Relaxed structures: Au(001) on BeO(10−10) (wurtzite structure)

The metal film is strained to fit the substrate, and the learned potential PET-MAD placed it. DFT then relaxed the substrate's upper half and the film's two nearest planes, with the rest of the film rigid.

The interface (32 Au, 48 Be and 48 O atoms), relaxed in r2SCAN+rVV10:
128
Lattice="5.3734 4.3624 0 -5.3734 8.7249 0 0 0 27.3885" pbc="T T F"
O -0.001 2.053 5.5
O -2.688 6.415 5.5
O -0.001 6.415 5.5
O 2.686 6.415 5.5
O -2.688 10.778 5.5
O -0.001 10.778 5.5
Be -0.001 3.52 5.75
Be 2.686 3.52 5.75
Be -2.687 7.883 5.75
Be -0.001 7.883 5.75
Be 2.686 7.883 5.75
Be 0 12.245 5.75
Be 1.343 1.495 6.079
Be -1.344 5.857 6.079
Be 1.343 5.857 6.079
Be 4.029 5.857 6.079
Be -1.344 10.22 6.079
Be 1.343 10.22 6.079
O -1.344 4.211 6.15
O 1.342 4.211 6.15
O 4.029 4.211 6.15
O -4.031 8.573 6.15
O -1.344 8.573 6.15
O 1.342 8.573 6.15
O 1.343 1.653 7.819
Be -1.344 4.408 7.84
Be 1.343 4.408 7.84
Be 4.03 4.408 7.84
O -1.343 6.016 7.819
O 1.343 6.016 7.819
O 4.03 6.016 7.819
Be -4.03 8.771 7.84
Be -1.344 8.771 7.84
Be 1.343 8.771 7.84
O -1.343 10.378 7.819
O 1.343 10.378 7.819
Be 0 2.186 8.544
Be 2.687 2.186 8.544
O 0 3.834 8.544
O 2.687 3.834 8.544
Be -2.687 6.549 8.544
Be 0 6.549 8.544
Be 2.687 6.549 8.544
O -2.687 8.196 8.544
O 0 8.196 8.544
O 2.687 8.196 8.544
Be 0 10.911 8.544
O 0 12.559 8.544
Be 0 0.007 10.138
O -0.001 1.65 10.141
Be -2.685 4.369 10.141
Be 0 4.369 10.138
Be 2.687 4.37 10.136
O -2.686 6.01 10.139
O 0.001 6.013 10.143
O 2.687 6.014 10.142
Be -2.688 8.731 10.136
Be 0 8.732 10.137
O -2.688 10.373 10.142
O 0 10.373 10.139
Be -1.342 2.215 10.844
Be 1.341 2.214 10.841
O 1.345 3.832 10.849
O 4.028 3.828 10.843
Be -4.029 6.574 10.838
Be -1.346 6.576 10.836
Be 1.347 6.58 10.839
O -4.029 8.188 10.843
O -1.343 8.193 10.849
Be -1.343 10.938 10.838
O -1.341 3.832 10.854
O 1.342 8.195 10.854
O 1.341 2.049 12.53
O -1.345 6.407 12.528
O 1.346 6.408 12.535
O 4.03 6.409 12.535
O -1.341 10.767 12.53
O 1.345 10.764 12.528
Be -1.343 3.685 12.583
Be 1.353 3.687 12.565
Be 4.036 3.692 12.56
Be -4.036 8.051 12.562
Be -1.351 8.053 12.56
Be 1.345 8.054 12.575
Be 0.001 1.383 13.026
Be -2.687 5.748 13.027
Be 0 5.747 12.975
Be 2.692 5.748 13.02
Be -2.689 10.114 12.99
Be 0.001 10.117 13.019
O -2.692 8.617 13.146
O 0.001 12.973 13.133
O 2.694 4.247 13.162
O 0.011 4.256 13.156
O -0.009 8.611 13.166
O 2.688 8.61 13.161
Au -0.582 1.732 15.742
Au 3.423 3.32 15.714
Au 0.677 4.478 15.732
Au 2.137 7.097 15.738
Au -0.531 8.261 15.709
Au -3.279 9.423 15.717
Au 0.731 10.993 15.741
Au -1.982 5.64 15.752
Au 1.41 2.56 17.681
Au -1.282 3.652 17.694
Au 2.757 5.24 17.688
Au 0.075 6.378 17.686
Au -2.609 7.504 17.689
Au 1.429 9.082 17.689
Au -1.26 10.176 17.674
Au 0.072 12.907 17.692
Au -0.599 1.734 19.65
Au 3.431 3.37 19.65
Au 0.745 4.461 19.65
Au -1.942 5.551 19.65
Au 2.088 7.187 19.65
Au -0.599 8.278 19.65
Au -3.285 9.368 19.65
Au 0.745 11.004 19.65
Au 1.416 2.552 21.7
Au -1.27 3.643 21.7
Au 2.76 5.279 21.7
Au 0.073 6.369 21.7
Au -2.614 7.46 21.7
Au 1.416 9.096 21.7
Au -1.27 10.186 21.7
Au 0.073 12.913 21.7

The substrate's slab alone (48 Be and 48 O atoms), relaxed in r2SCAN+rVV10:
96
Lattice="5.3734 4.3624 0 -5.3734 8.7249 0 0 0 27.3885" pbc="T T F"
O -0.001 2.053 5.5
O -2.688 6.415 5.5
O -0.001 6.415 5.5
O 2.686 6.415 5.5
O -2.688 10.778 5.5
O -0.001 10.778 5.5
Be -0.001 3.52 5.75
Be 2.686 3.52 5.75
Be -2.687 7.883 5.75
Be -0.001 7.883 5.75
Be 2.686 7.883 5.75
Be 0 12.245 5.75
Be 1.343 1.495 6.079
Be -1.344 5.857 6.079
Be 1.343 5.857 6.079
Be 4.029 5.857 6.079
Be -1.344 10.22 6.079
Be 1.343 10.22 6.079
O -1.344 4.211 6.15
O 1.342 4.211 6.15
O 4.029 4.211 6.15
O -4.031 8.573 6.15
O -1.344 8.573 6.15
O 1.342 8.573 6.15
O 1.343 1.653 7.819
Be -1.344 4.408 7.84
Be 1.343 4.408 7.84
Be 4.03 4.408 7.84
O -1.343 6.016 7.819
O 1.343 6.016 7.819
O 4.03 6.016 7.819
Be -4.03 8.771 7.84
Be -1.344 8.771 7.84
Be 1.343 8.771 7.84
O -1.343 10.378 7.819
O 1.343 10.378 7.819
Be 0 2.186 8.544
Be 2.687 2.186 8.544
O 0 3.834 8.544
O 2.687 3.834 8.544
Be -2.687 6.549 8.544
Be 0 6.549 8.544
Be 2.687 6.549 8.544
O -2.687 8.196 8.544
O 0 8.196 8.544
O 2.687 8.196 8.544
Be 0 10.911 8.544
O 0 12.559 8.544
Be -0.003 0.004 10.136
O -0.003 1.651 10.136
Be -2.689 4.367 10.136
Be -0.003 4.367 10.136
Be 2.684 4.367 10.136
O -2.689 6.013 10.136
O -0.003 6.013 10.136
O 2.684 6.013 10.136
Be -2.689 8.729 10.136
Be -0.003 8.729 10.136
O -2.689 10.376 10.136
O -0.003 10.376 10.136
Be -1.346 2.225 10.828
Be 1.34 2.225 10.828
O -1.346 3.831 10.845
O 1.341 3.831 10.845
O 4.027 3.831 10.845
Be -4.033 6.587 10.828
Be -1.346 6.587 10.828
Be 1.34 6.587 10.828
O -4.033 8.193 10.845
O -1.346 8.193 10.845
O 1.341 8.193 10.845
Be -1.346 10.95 10.828
O 1.34 2.026 12.523
O -1.347 6.389 12.523
O 1.34 6.389 12.523
O 4.026 6.389 12.523
O -1.347 10.751 12.523
O 1.34 10.751 12.523
Be -1.347 3.671 12.6
Be 1.34 3.671 12.6
Be 4.026 3.671 12.6
Be -4.034 8.033 12.6
Be -1.347 8.033 12.6
Be 1.339 8.033 12.6
Be -0.004 1.335 12.916
Be -2.691 5.697 12.916
Be -0.004 5.697 12.916
Be 2.683 5.697 12.916
Be -2.691 10.06 12.916
Be -0.004 10.06 12.916
O -0.004 4.232 13.167
O 2.683 4.232 13.167
O -2.691 8.594 13.167
O -0.004 8.594 13.167
O 2.683 8.594 13.167
O -0.004 12.957 13.167

The strained film alone (32 Au atoms), relaxed in r2SCAN+rVV10:
32
Lattice="5.3734 4.3624 0 -5.3734 8.7249 0 0 0 27.3885" pbc="T T F"
Au -0.591 1.724 15.536
Au 3.439 3.359 15.536
Au 0.753 4.45 15.536
Au -1.934 5.541 15.536
Au 2.096 7.177 15.536
Au -0.591 8.267 15.536
Au -3.277 9.358 15.536
Au 0.753 10.994 15.536
Au 1.426 2.543 17.485
Au -1.26 3.634 17.485
Au 2.77 5.269 17.485
Au 0.083 6.36 17.485
Au -2.604 7.451 17.485
Au 1.426 9.087 17.485
Au -1.26 10.177 17.485
Au 0.083 12.904 17.485
Au -0.584 1.729 19.441
Au 3.446 3.365 19.441
Au 0.76 4.456 19.441
Au -1.927 5.546 19.441
Au 2.103 7.182 19.441
Au -0.584 8.273 19.441
Au -3.27 9.363 19.441
Au 0.76 10.999 19.441
Au 1.431 2.547 21.491
Au -1.255 3.638 21.491
Au 2.775 5.274 21.491
Au 0.088 6.364 21.491
Au -2.599 7.455 21.491
Au 1.431 9.091 21.491
Au -1.255 10.181 21.491
Au 0.088 12.908 21.491
